Relaxed structures from a DFT study of SiH2N(C(CH3)(NCH3))(CH3) adsorbed on Ni/Si-terminated NiSi(111)

They can include metastable forms and reference structures, such as a clean host or a free molecule. Learned potentials proposed many of the starting structures, and made any amorphous part.

A slab (C4H11N2Ni42Si49), relaxed in rev-vdW-DF2 with the first 51 atoms held:
108
Lattice="12.2077 0 0 -3.6401 9.4845 0 0 0 25" pbc="T T F"
Si 10.925 0.632 6
Si 5.643 3.794 6
Si 0.36 6.955 6
Ni 10.224 2.833 6.214
Ni 4.942 5.995 6.214
Ni -0.341 9.156 6.214
Si 5.426 0.475 6.349
Si 0.144 3.637 6.349
Si 7.069 6.798 6.349
Si 1.746 1.488 6.425
Si 8.671 4.65 6.425
Si 3.389 7.811 6.425
Ni 3.874 2.291 6.56
Ni -1.409 5.453 6.56
Ni 5.516 8.614 6.56
Si 8.455 1.331 6.774
Si 3.172 4.492 6.774
Si -2.11 7.654 6.774
Ni 6.365 2.25 7.511
Ni 1.083 5.412 7.511
Ni 8.008 8.573 7.511
Ni -0.119 1.743 7.78
Ni 6.806 4.905 7.78
Ni 1.523 8.066 7.78
Si 9.998 2.662 8.517
Si 4.716 5.824 8.517
Si -0.567 8.985 8.517
Ni 2.372 1.702 8.731
Ni 9.297 4.863 8.731
Ni 4.015 8.025 8.731
Si 6.102 0.357 8.942
Si 4.499 2.505 8.866
Si 0.82 3.518 8.942
Si -0.783 5.667 8.866
Si 7.745 6.68 8.942
Si 6.142 8.828 8.866
Ni 8.229 1.16 9.077
Ni 2.947 4.321 9.077
Ni -2.336 7.483 9.077
Si 0.603 0.2 9.291
Si 7.528 3.361 9.291
Si 2.246 6.522 9.291
Ni 10.721 1.119 10.028
Ni 5.438 4.28 10.028
Ni 0.156 7.441 10.028
Ni 4.236 0.612 10.296
Ni -1.046 3.773 10.296
Ni 5.879 6.934 10.296
Si 2.147 1.531 11.033
Si 9.072 4.692 11.033
Si 3.789 7.854 11.033
Ni 6.723 0.578 11.244
Ni 1.435 3.721 11.244
Ni 8.366 6.887 11.216
Si 8.865 1.342 11.419
Si 3.573 4.511 11.409
Si -1.727 7.677 11.374
Si 5.173 2.384 11.47
Si -0.127 5.533 11.45
Si 6.827 8.687 11.51
Ni 0.388 0.022 11.58
Ni 7.303 3.172 11.597
Ni 2.024 6.332 11.574
Si -0.349 2.232 11.784
Si 6.625 5.394 11.789
Si 1.364 8.552 11.776
Ni 4.519 6.29 12.524
Ni 9.738 3.142 12.553
Ni -0.835 9.414 12.605
Ni 3.269 2.607 12.816
Ni -1.985 5.791 12.874
Ni 4.942 8.933 12.861
Si 6.533 0.276 13.642
Si 1.24 3.389 13.629
Si 8.22 6.65 13.613
Ni 5.682 2.472 13.728
Ni 0.475 5.631 13.65
Ni 7.435 8.888 13.745
Si 2.631 6.284 13.9
Si 0.983 0.342 14.031
Si 9.462 1.232 14.049
Ni -0.595 1.932 13.968
Si 7.825 3.183 13.967
Si 4.241 4.37 14.007
Ni 6.436 5.019 13.976
Si -0.973 7.513 13.95
Ni 1.245 8.124 14.008
Si 4.08 0.906 14.245
Si -1.119 4.111 14.24
Si 5.886 7.243 14.229
C 1.951 0.106 15.783
N 3.177 0.882 15.768
N -1.295 8.06 15.8
Si 0.567 7.862 16.139
H 8.971 7.298 16.248
H -1.897 6.134 16.412
C -2.194 7.178 16.58
H 4.487 2.233 16.659
H 0.538 6.48 16.728
C 3.469 1.849 16.82
H 2.783 2.716 16.802
C 1.035 0.46 16.943
H 0.799 1.532 16.889
H -3.561 9.41 16.865
H 0.956 8.744 17.288
H -2.118 7.399 17.655
H 3.439 1.388 17.82
H 1.487 0.248 17.925

A slab (C4H11N2Ni42Si49), relaxed in rev-vdW-DF2 with the first 51 atoms held:
108
Lattice="12.2077 0 0 -3.6401 9.4845 0 0 0 25" pbc="T T F"
Si 10.925 0.632 6
Si 5.643 3.794 6
Si 0.36 6.955 6
Ni 10.224 2.833 6.214
Ni 4.942 5.995 6.214
Ni -0.341 9.156 6.214
Si 5.426 0.475 6.349
Si 0.144 3.637 6.349
Si 7.069 6.798 6.349
Si 1.746 1.488 6.425
Si 8.671 4.65 6.425
Si 3.389 7.811 6.425
Ni 3.874 2.291 6.56
Ni -1.409 5.453 6.56
Ni 5.516 8.614 6.56
Si 8.455 1.331 6.774
Si 3.172 4.492 6.774
Si -2.11 7.654 6.774
Ni 6.365 2.25 7.511
Ni 1.083 5.412 7.511
Ni 8.008 8.573 7.511
Ni -0.119 1.743 7.78
Ni 6.806 4.905 7.78
Ni 1.523 8.066 7.78
Si 9.998 2.662 8.517
Si 4.716 5.824 8.517
Si -0.567 8.985 8.517
Ni 2.372 1.702 8.731
Ni 9.297 4.863 8.731
Ni 4.015 8.025 8.731
Si 6.102 0.357 8.942
Si 4.499 2.505 8.866
Si 0.82 3.518 8.942
Si -0.783 5.667 8.866
Si 7.745 6.68 8.942
Si 6.142 8.828 8.866
Ni 8.229 1.16 9.077
Ni 2.947 4.321 9.077
Ni -2.336 7.483 9.077
Si 0.603 0.2 9.291
Si 7.528 3.361 9.291
Si 2.246 6.522 9.291
Ni 10.721 1.119 10.028
Ni 5.438 4.28 10.028
Ni 0.156 7.441 10.028
Ni 4.236 0.612 10.296
Ni -1.046 3.773 10.296
Ni 5.879 6.934 10.296
Si 2.147 1.531 11.033
Si 9.072 4.692 11.033
Si 3.789 7.854 11.033
Ni 1.436 3.716 11.234
Ni 8.374 6.884 11.225
Ni 6.707 0.565 11.257
Si 8.855 1.339 11.418
Si 3.572 4.504 11.399
Si -1.7 7.7 11.399
Si 5.16 2.378 11.471
Si -0.124 5.532 11.452
Si 6.807 8.688 11.499
Ni 0.38 0.009 11.581
Ni 7.298 3.168 11.591
Ni 2.021 6.315 11.552
Si -0.33 2.225 11.803
Si 6.615 5.394 11.787
Si 1.319 8.537 11.808
Ni 9.761 3.136 12.545
Ni 4.494 6.307 12.521
Ni -0.8 9.482 12.627
Ni -2.001 5.763 12.843
Ni 3.283 2.618 12.854
Ni 4.909 8.935 12.872
Si 6.516 0.294 13.641
Si 1.259 3.423 13.623
Si 8.185 6.614 13.62
Ni 5.709 2.495 13.713
Ni 0.454 5.658 13.652
Ni 7.351 8.846 13.729
Si 0.904 0.08 13.935
Si 4.235 4.419 13.942
Si 2.581 6.388 13.882
Si -1.075 7.542 13.92
Si 9.483 1.24 14.035
Ni -0.528 1.874 14.003
Si 7.845 3.186 13.953
Ni 6.433 5.02 13.978
Ni 1.112 8.228 14.085
Si -1.097 4.079 14.25
Si 5.825 7.226 14.263
Si 4.116 0.985 14.381
N 3.509 1.309 16.128
H 2.77 3.334 16.232
Si 1.009 8.131 16.297
H 4.538 3.116 16.359
C 3.567 2.687 16.64
C 2.67 0.478 16.8
H -2.551 7.73 16.837
N -0.648 8.679 16.907
H 1.062 6.788 16.964
H 1.165 1.995 17.094
H 1.916 9.031 17.09
H 0.594 0.333 17.319
H -1.183 6.702 17.33
C -1.616 7.705 17.421
C 1.442 1.01 17.483
H 3.504 2.682 17.738
H -1.844 7.895 18.481
H 1.605 1.082 18.572

A slab (C4H11N2Ni42Si49), relaxed in rev-vdW-DF2 with the first 51 atoms held:
108
Lattice="12.2077 0 0 -3.6401 9.4845 0 0 0 25" pbc="T T F"
Si 10.925 0.632 6
Si 5.643 3.794 6
Si 0.36 6.955 6
Ni 10.224 2.833 6.214
Ni 4.942 5.995 6.214
Ni -0.341 9.156 6.214
Si 5.426 0.475 6.349
Si 0.144 3.637 6.349
Si 7.069 6.798 6.349
Si 1.746 1.488 6.425
Si 8.671 4.65 6.425
Si 3.389 7.811 6.425
Ni 3.874 2.291 6.56
Ni -1.409 5.453 6.56
Ni 5.516 8.614 6.56
Si 8.455 1.331 6.774
Si 3.172 4.492 6.774
Si -2.11 7.654 6.774
Ni 6.365 2.25 7.511
Ni 1.083 5.412 7.511
Ni 8.008 8.573 7.511
Ni -0.119 1.743 7.78
Ni 6.806 4.905 7.78
Ni 1.523 8.066 7.78
Si 9.998 2.662 8.517
Si 4.716 5.824 8.517
Si -0.567 8.985 8.517
Ni 2.372 1.702 8.731
Ni 9.297 4.863 8.731
Ni 4.015 8.025 8.731
Si 6.102 0.357 8.942
Si 4.499 2.505 8.866
Si 0.82 3.518 8.942
Si -0.783 5.667 8.866
Si 7.745 6.68 8.942
Si 6.142 8.828 8.866
Ni 8.229 1.16 9.077
Ni 2.947 4.321 9.077
Ni -2.336 7.483 9.077
Si 0.603 0.2 9.291
Si 7.528 3.361 9.291
Si 2.246 6.522 9.291
Ni 10.721 1.119 10.028
Ni 5.438 4.28 10.028
Ni 0.156 7.441 10.028
Ni 4.236 0.612 10.296
Ni -1.046 3.773 10.296
Ni 5.879 6.934 10.296
Si 2.147 1.531 11.033
Si 9.072 4.692 11.033
Si 3.789 7.854 11.033
Ni 6.723 0.54 11.234
Ni 1.448 3.722 11.221
Ni 8.371 6.899 11.224
Si 8.862 1.331 11.419
Si 3.567 4.509 11.386
Si -1.698 7.667 11.412
Si 5.168 2.364 11.473
Si -0.099 5.527 11.491
Si 6.809 8.704 11.479
Ni 0.375 0.012 11.6
Ni 7.325 3.143 11.559
Ni 2.022 6.332 11.589
Si -0.322 2.228 11.782
Si 6.65 5.378 11.765
Si 1.288 8.557 11.774
Ni 9.794 3.126 12.524
Ni 4.445 6.271 12.583
Ni -0.825 9.474 12.562
Ni 3.314 2.647 12.894
Ni -1.934 5.749 12.867
Ni 4.906 8.93 12.882
Si 6.51 0.269 13.622
Si 1.274 3.399 13.575
Si 8.253 6.627 13.601
Ni 5.768 2.506 13.698
Ni 0.558 5.687 13.802
Ni 7.328 8.806 13.754
Si 2.658 6.791 13.922
Si 0.902 0.02 13.977
Si 9.524 1.228 14.029
Ni -0.484 1.856 13.982
Si 7.92 3.11 13.957
Si 4.383 4.369 13.976
Ni 6.618 4.966 13.951
Si -1.125 7.568 14.021
Ni 1.025 8.288 13.967
Si 5.807 7.173 14.147
Si 4.158 0.988 14.275
Si -1.106 4.061 14.294
N 5.521 6.175 15.621
C 4.294 5.331 15.73
Si 1.353 5.35 15.835
N 3.064 6.22 15.765
H 1.635 3.97 16.344
H 7.179 7.065 16.539
H 3.999 7.993 16.499
C 3.144 7.345 16.737
H 2.227 7.946 16.655
H 5.315 3.799 16.846
C 6.332 6.424 16.825
H 3.553 3.665 16.895
C 4.383 4.38 16.915
H 0.716 6.075 16.983
H 6.738 5.49 17.238
H 5.762 6.945 17.611
H 3.232 6.96 17.765
H 4.368 4.901 17.887

A slab (C4H11N2Ni42Si49), relaxed in rev-vdW-DF2 with the first 51 atoms held:
108
Lattice="12.2077 0 0 -3.6401 9.4845 0 0 0 25" pbc="T T F"
Si 10.925 0.632 6
Si 5.643 3.794 6
Si 0.36 6.955 6
Ni 10.224 2.833 6.214
Ni 4.942 5.995 6.214
Ni -0.341 9.156 6.214
Si 5.426 0.475 6.349
Si 0.144 3.637 6.349
Si 7.069 6.798 6.349
Si 1.746 1.488 6.425
Si 8.671 4.65 6.425
Si 3.389 7.811 6.425
Ni 3.874 2.291 6.56
Ni -1.409 5.453 6.56
Ni 5.516 8.614 6.56
Si 8.455 1.331 6.774
Si 3.172 4.492 6.774
Si -2.11 7.654 6.774
Ni 6.365 2.25 7.511
Ni 1.083 5.412 7.511
Ni 8.008 8.573 7.511
Ni -0.119 1.743 7.78
Ni 6.806 4.905 7.78
Ni 1.523 8.066 7.78
Si 9.998 2.662 8.517
Si 4.716 5.824 8.517
Si -0.567 8.985 8.517
Ni 2.372 1.702 8.731
Ni 9.297 4.863 8.731
Ni 4.015 8.025 8.731
Si 6.102 0.357 8.942
Si 4.499 2.505 8.866
Si 0.82 3.518 8.942
Si -0.783 5.667 8.866
Si 7.745 6.68 8.942
Si 6.142 8.828 8.866
Ni 8.229 1.16 9.077
Ni 2.947 4.321 9.077
Ni -2.336 7.483 9.077
Si 0.603 0.2 9.291
Si 7.528 3.361 9.291
Si 2.246 6.522 9.291
Ni 10.721 1.119 10.028
Ni 5.438 4.28 10.028
Ni 0.156 7.441 10.028
Ni 4.236 0.612 10.296
Ni -1.046 3.773 10.296
Ni 5.879 6.934 10.296
Si 2.147 1.531 11.033
Si 9.072 4.692 11.033
Si 3.789 7.854 11.033
Ni 6.713 0.543 11.249
Ni 8.366 6.881 11.218
Ni 1.421 3.728 11.269
Si 8.864 1.366 11.43
Si 3.577 4.506 11.401
Si -0.134 5.554 11.433
Si -1.716 7.701 11.36
Si 5.172 2.365 11.49
Si 6.801 8.688 11.499
Ni 0.369 0.012 11.575
Ni 7.31 3.167 11.584
Ni 2.009 6.322 11.581
Si -0.334 2.218 11.776
Si 6.617 5.384 11.796
Si 1.304 8.544 11.863
Ni 4.524 6.305 12.496
Ni 2.848 0.012 12.581
Ni 9.764 3.169 12.628
Ni 3.276 2.633 12.836
Ni -1.998 5.777 12.828
Ni 4.904 8.935 12.865
Si 6.514 0.322 13.637
Si 1.237 3.379 13.644
Si 8.182 6.624 13.609
Ni 5.7 2.551 13.72
Ni 0.495 5.674 13.685
Ni 7.357 8.873 13.728
Si 2.659 6.436 13.846
Si -1.199 7.609 13.841
Si 0.9 0.172 13.933
Si 7.827 3.24 13.948
Si 9.46 1.24 13.996
Ni -0.556 1.919 13.98
Si 4.21 4.429 14.022
Ni 6.413 5.057 14.003
Ni 1.069 8.209 14.152
Si 4.127 1.03 14.332
Si -1.093 4.189 14.319
Si 5.82 7.254 14.277
Si 0.543 6.497 15.749
H 0.982 8.009 15.94
N -1.56 4.354 16.116
H 10.931 2.318 16.49
N -1.143 6.613 16.541
H 9.228 2.809 16.622
C -1.89 5.521 16.721
C 10.265 3.124 16.832
H 1.339 5.831 16.833
H -2.569 8.169 16.842
H -0.867 8.669 16.855
C -1.559 7.878 17.166
H 8.481 6.449 17.287
H 8.491 4.693 17.515
C 9.102 5.596 17.599
H 10.402 3.256 17.915
H -1.536 7.796 18.265
H 9.371 5.757 18.655

A slab (C4H11N2Ni42Si49), relaxed in rev-vdW-DF2 with the first 51 atoms held:
108
Lattice="12.2077 0 0 -3.6401 9.4845 0 0 0 25" pbc="T T F"
Si 10.925 0.632 6
Si 5.643 3.794 6
Si 0.36 6.955 6
Ni 10.224 2.833 6.214
Ni 4.942 5.995 6.214
Ni -0.341 9.156 6.214
Si 5.426 0.475 6.349
Si 0.144 3.637 6.349
Si 7.069 6.798 6.349
Si 1.746 1.488 6.425
Si 8.671 4.65 6.425
Si 3.389 7.811 6.425
Ni 3.874 2.291 6.56
Ni -1.409 5.453 6.56
Ni 5.516 8.614 6.56
Si 8.455 1.331 6.774
Si 3.172 4.492 6.774
Si -2.11 7.654 6.774
Ni 6.365 2.25 7.511
Ni 1.083 5.412 7.511
Ni 8.008 8.573 7.511
Ni -0.119 1.743 7.78
Ni 6.806 4.905 7.78
Ni 1.523 8.066 7.78
Si 9.998 2.662 8.517
Si 4.716 5.824 8.517
Si -0.567 8.985 8.517
Ni 2.372 1.702 8.731
Ni 9.297 4.863 8.731
Ni 4.015 8.025 8.731
Si 6.102 0.357 8.942
Si 4.499 2.505 8.866
Si 0.82 3.518 8.942
Si -0.783 5.667 8.866
Si 7.745 6.68 8.942
Si 6.142 8.828 8.866
Ni 8.229 1.16 9.077
Ni 2.947 4.321 9.077
Ni -2.336 7.483 9.077
Si 0.603 0.2 9.291
Si 7.528 3.361 9.291
Si 2.246 6.522 9.291
Ni 10.721 1.119 10.028
Ni 5.438 4.28 10.028
Ni 0.156 7.441 10.028
Ni 4.236 0.612 10.296
Ni -1.046 3.773 10.296
Ni 5.879 6.934 10.296
Si 2.147 1.531 11.033
Si 9.072 4.692 11.033
Si 3.789 7.854 11.033
Ni 6.732 0.552 11.19
Ni 1.442 3.735 11.222
Ni 8.353 6.895 11.259
Si 8.859 1.359 11.412
Si 3.582 4.531 11.389
Si -1.708 7.683 11.41
Si 5.178 2.365 11.475
Si -0.106 5.535 11.477
Si 6.8 8.71 11.464
Ni 0.378 0.016 11.583
Ni 7.303 3.172 11.589
Ni 2.031 6.363 11.615
Si -0.317 2.232 11.793
Si 6.614 5.384 11.759
Si 1.305 8.557 11.852
Ni 9.785 3.15 12.537
Ni 4.482 6.305 12.576
Ni -0.807 9.48 12.586
Ni 3.267 2.639 12.781
Ni -1.998 5.775 12.849
Ni 4.906 8.964 12.846
Si 6.536 0.394 13.532
Si 1.255 3.466 13.608
Si 8.154 6.62 13.639
Ni 5.731 2.574 13.718
Ni 0.419 5.7 13.712
Ni 7.346 8.854 13.681
Si 7.891 3.244 13.942
Ni 6.423 5.036 13.936
Si 0.902 0.055 13.957
Si 9.494 1.266 14.027
Ni -0.504 1.879 13.989
Si 4.233 4.361 14.018
Si 2.603 6.155 13.982
Si -1.126 7.563 13.99
Ni 1.056 8.325 14.13
Si 4.107 1.091 14.248
Si 5.751 7.29 14.237
Si -1.111 4.082 14.283
Si 2.527 7.602 15.788
H 1.163 8.49 15.762
N 5.517 7.399 16.095
N 3.736 8.845 16.428
H 6.549 5.622 16.479
H 5.816 0.756 16.634
H 7.435 1.474 16.636
H 7.559 7.07 16.708
C 4.989 8.485 16.709
C 6.546 6.658 16.852
C 6.844 0.613 16.986
H 2.209 6.868 17.061
H 9.352 0.862 17.465
H 6.847 8.999 17.666
C 5.79 9.276 17.701
H 6.294 6.643 17.922
H 6.843 0.584 18.088
H 5.41 9.136 18.727
